Relaxed surfaces of VMg4O5 (C2/m)

Miller indices refer to the conventional cell with roughly a = 9.9 Å, b = 3.0 Å, c = 7.3 Å, beta = 119.5°. A slab's termination, or an adsorbate's site, needn't be the most stable one. Unless it was free, the lattice is the bulk crystal's, which may come from another functional.

A (31-2) slab (128 Mg, 160 O and 32 V atoms), relaxed in r2SCAN+rVV10 with the first 88 atoms held:
320
Lattice="6.6719 0 0 0.0617 26.5818 0 0 0 29.355" pbc="T T F"
O 5.39 3.874 11.572
O 5.405 10.52 11.571
O 5.421 17.165 11.572
O 5.436 23.811 11.571
O 2.01 0.569 13.62
V 4.042 1.235 13.627
O 6.074 1.901 13.635
Mg 1.38 2.572 13.621
O 3.363 3.271 13.582
Mg 5.386 3.881 13.64
O 0.714 4.558 13.627
Mg 2.713 5.235 13.614
Mg 0.047 6.544 13.634
O 2.025 7.215 13.62
V 4.057 7.881 13.627
O 6.089 8.547 13.635
Mg 1.396 9.218 13.621
O 3.378 9.917 13.582
Mg 5.402 10.526 13.64
O 0.729 11.203 13.627
Mg 2.728 11.88 13.614
Mg 0.062 13.189 13.634
O 2.041 13.86 13.62
V 4.073 14.526 13.627
O 6.105 15.192 13.635
Mg 1.411 15.863 13.621
O 3.394 16.562 13.582
Mg 5.417 17.172 13.64
O 0.744 17.849 13.627
Mg 2.744 18.526 13.614
Mg 0.078 19.834 13.634
O 2.056 20.505 13.62
V 4.088 21.172 13.627
O 6.12 21.838 13.635
Mg 1.427 22.509 13.621
O 3.409 23.208 13.582
Mg 5.432 23.817 13.64
O 0.76 24.494 13.627
Mg 2.759 25.171 13.614
Mg 0.093 26.48 13.634
O 4.736 5.845 13.672
O 4.752 12.49 13.672
O 4.767 19.135 13.672
O 4.782 25.781 13.672
Mg 2.044 0.56 15.715
Mg 6.05 1.868 15.734
O 1.356 2.539 15.72
V 3.388 3.206 15.728
O 5.42 3.872 15.735
Mg 0.727 4.543 15.721
O 2.709 5.242 15.683
Mg 4.732 5.851 15.741
O 0.06 6.528 15.728
Mg 2.059 7.205 15.715
Mg 6.065 8.514 15.734
O 1.372 9.185 15.721
V 3.404 9.851 15.728
O 5.435 10.517 15.735
Mg 0.742 11.188 15.721
O 2.725 11.887 15.683
Mg 4.748 12.497 15.741
O 0.075 13.174 15.728
Mg 2.075 13.851 15.715
Mg 6.081 15.159 15.734
O 1.387 15.83 15.72
V 3.419 16.496 15.728
O 5.451 17.162 15.735
Mg 0.758 17.834 15.721
O 2.74 18.532 15.683
Mg 4.763 19.142 15.741
O 0.091 19.819 15.728
Mg 2.09 20.496 15.715
Mg 6.096 21.805 15.734
O 1.403 22.476 15.721
V 3.434 23.142 15.728
O 5.466 23.808 15.735
Mg 0.773 24.479 15.721
O 2.756 25.178 15.683
Mg 4.779 25.788 15.741
O 0.106 26.465 15.728
O 4.067 1.169 15.773
O 4.082 7.815 15.773
O 4.098 14.46 15.773
O 4.113 21.106 15.773
O 2.04 0.566 17.784
O 2.056 7.212 17.784
O 2.071 13.857 17.784
O 2.086 20.503 17.784
O 5.34 4.016 7.232
O 5.355 10.662 7.232
O 5.371 17.307 7.232
O 5.386 23.952 7.232
Mg 2 0.634 7.35
O 3.976 1.303 7.304
O 1.379 2.648 7.318
Mg 3.351 3.306 7.338
Mg 0.699 4.625 7.344
O 2.692 5.29 7.3
Mg 4.695 5.975 7.322
O 0.041 6.59 7.322
Mg 2.015 7.279 7.35
O 3.991 7.948 7.304
O 1.395 9.293 7.318
Mg 3.367 9.951 7.338
Mg 0.714 11.27 7.344
O 2.707 11.936 7.3
Mg 4.71 12.62 7.322
O 0.057 13.236 7.322
Mg 2.03 13.924 7.35
O 4.007 14.594 7.304
O 1.41 15.939 7.318
Mg 3.382 16.597 7.338
Mg 0.73 17.916 7.344
O 2.722 18.581 7.3
Mg 4.725 19.265 7.322
O 0.072 19.881 7.322
Mg 2.046 20.57 7.35
O 4.022 21.239 7.304
O 1.426 22.584 7.318
Mg 3.397 23.242 7.338
Mg 0.745 24.561 7.344
O 2.738 25.227 7.3
Mg 4.741 25.911 7.322
O 0.088 26.526 7.322
V 6.007 2.008 7.353
V 6.022 8.654 7.353
V 6.038 15.299 7.353
V 6.053 21.944 7.353
O 2.019 0.616 9.43
Mg 4.015 1.29 9.405
Mg 1.359 2.607 9.424
O 3.339 3.276 9.423
V 5.368 3.936 9.406
O 0.722 4.607 9.432
Mg 2.705 5.277 9.413
O 4.689 5.971 9.384
Mg 0.037 6.582 9.419
O 2.034 7.262 9.43
Mg 4.03 7.935 9.405
Mg 1.374 9.252 9.424
O 3.354 9.921 9.423
V 5.383 10.582 9.406
O 0.738 11.252 9.432
Mg 2.721 11.923 9.413
O 4.705 12.616 9.384
Mg 0.053 13.228 9.419
O 2.05 13.907 9.43
Mg 4.046 14.581 9.405
Mg 1.389 15.898 9.424
O 3.37 16.567 9.423
V 5.399 17.227 9.406
O 0.753 17.898 9.432
Mg 2.736 18.568 9.413
O 4.72 19.262 9.384
Mg 0.068 19.873 9.419
O 2.065 20.553 9.43
Mg 4.061 21.226 9.405
Mg 1.405 22.543 9.424
O 3.385 23.212 9.423
V 5.414 23.873 9.406
O 0.769 24.543 9.432
Mg 2.752 25.214 9.413
O 4.736 25.907 9.384
Mg 0.084 26.519 9.419
O 6.044 1.9 9.452
O 6.059 8.546 9.451
O 6.075 15.191 9.452
O 6.09 21.836 9.451
Mg 2.033 0.601 11.519
O 4.019 1.3 11.479
Mg 6.04 1.91 11.536
O 1.365 2.588 11.522
Mg 3.368 3.265 11.513
Mg 0.699 4.575 11.53
O 2.68 5.245 11.518
V 4.711 5.911 11.528
O 0.068 6.578 11.529
Mg 2.048 7.247 11.519
O 4.035 7.946 11.48
Mg 6.055 8.555 11.536
O 1.381 9.233 11.522
Mg 3.384 9.911 11.513
Mg 0.714 11.22 11.53
O 2.696 11.89 11.518
V 4.727 12.557 11.528
O 0.084 13.223 11.529
Mg 2.063 13.892 11.519
O 4.05 14.591 11.479
Mg 6.071 15.201 11.536
O 1.396 15.879 11.522
Mg 3.399 16.556 11.513
Mg 0.73 17.866 11.53
O 2.711 18.535 11.518
V 4.742 19.202 11.528
O 0.099 19.869 11.529
Mg 2.079 20.538 11.519
O 4.066 21.237 11.48
Mg 6.086 21.846 11.536
O 1.412 22.524 11.522
Mg 3.415 23.202 11.513
Mg 0.745 24.511 11.53
O 2.726 25.181 11.518
V 4.758 25.847 11.528
O 0.114 26.514 11.529
Mg 4.062 1.175 17.842
O 6.065 1.853 17.833
Mg 1.39 2.531 17.819
Mg 5.397 3.839 17.836
O 0.705 4.508 17.826
V 2.734 5.175 17.828
O 4.765 5.842 17.837
Mg 0.074 6.511 17.825
Mg 4.077 7.821 17.842
O 6.08 8.498 17.833
Mg 1.406 9.176 17.819
Mg 5.413 10.485 17.837
O 0.721 11.154 17.826
V 2.75 11.821 17.827
O 4.781 12.487 17.837
Mg 0.09 13.157 17.825
Mg 4.093 14.466 17.842
O 6.095 15.144 17.833
Mg 1.421 15.822 17.819
Mg 5.428 17.13 17.836
O 0.736 17.799 17.826
V 2.765 18.466 17.828
O 4.796 19.132 17.837
Mg 0.105 19.802 17.825
Mg 4.108 21.112 17.842
O 6.111 21.789 17.833
Mg 1.437 22.467 17.819
Mg 5.444 23.776 17.837
O 0.752 24.444 17.826
V 2.78 25.111 17.827
O 4.812 25.778 17.837
Mg 0.121 26.448 17.825
O 3.411 3.14 17.875
O 3.426 9.786 17.876
O 3.442 16.431 17.875
O 3.457 23.077 17.876
V 2.062 0.504 19.949
O 4.091 1.165 19.932
Mg 6.071 1.834 19.931
O 1.386 2.541 19.904
Mg 3.415 3.151 19.95
O 5.411 3.824 19.925
Mg 0.736 4.504 19.936
Mg 4.74 5.809 19.942
O 0.051 6.479 19.923
V 2.078 7.15 19.949
O 4.106 7.81 19.932
Mg 6.087 8.479 19.931
O 1.402 9.186 19.903
Mg 3.43 9.796 19.95
O 5.427 10.47 19.925
Mg 0.752 11.149 19.936
Mg 4.756 12.454 19.943
O 0.067 13.125 19.923
V 2.093 13.795 19.949
O 4.122 14.456 19.932
Mg 6.102 15.125 19.931
O 1.417 15.831 19.904
Mg 3.446 16.442 19.95
O 5.442 17.115 19.925
Mg 0.767 17.795 19.936
Mg 4.771 19.1 19.942
O 0.082 19.77 19.923
V 2.108 20.441 19.949
O 4.137 21.101 19.932
Mg 6.118 21.77 19.931
O 1.433 22.477 19.903
Mg 3.461 23.087 19.95
O 5.458 23.761 19.925
Mg 0.783 24.44 19.936
Mg 4.786 25.745 19.943
O 0.097 26.416 19.923
O 2.756 5.116 19.971
O 2.772 11.761 19.971
O 2.787 18.406 19.971
O 2.802 25.052 19.971
Mg 4.079 1.135 22.017
O 6.051 1.793 22.037
V 1.423 2.433 22.002
Mg 5.43 3.807 22.005
O 0.732 4.496 22.033
Mg 2.751 5.112 22.033
Mg 0.075 6.461 22.011
Mg 4.094 7.78 22.017
O 6.066 8.438 22.037
V 1.439 9.078 22.002
Mg 5.446 10.453 22.005
O 0.748 11.142 22.033
Mg 2.766 11.757 22.033
Mg 0.09 13.107 22.011
Mg 4.11 14.426 22.017
O 6.081 15.084 22.037
V 1.454 15.723 22.002
Mg 5.461 17.098 22.005
O 0.763 17.787 22.033
Mg 2.782 18.403 22.033
Mg 0.105 19.752 22.011
Mg 4.125 21.071 22.017
O 6.097 21.729 22.037
V 1.469 22.369 22.002
Mg 5.477 23.743 22.005
O 0.778 24.432 22.033
Mg 2.797 25.048 22.033
Mg 0.121 26.398 22.011
O 2.09 0.425 22.123
O 3.454 3.138 22.051
O 4.754 5.796 22.055
O 2.106 7.07 22.123
O 3.469 9.783 22.051
O 4.769 12.441 22.055
O 2.121 13.716 22.123
O 3.485 16.429 22.051
O 4.785 19.087 22.055
O 2.137 20.361 22.123
O 3.5 23.074 22.051
O 4.8 25.732 22.055
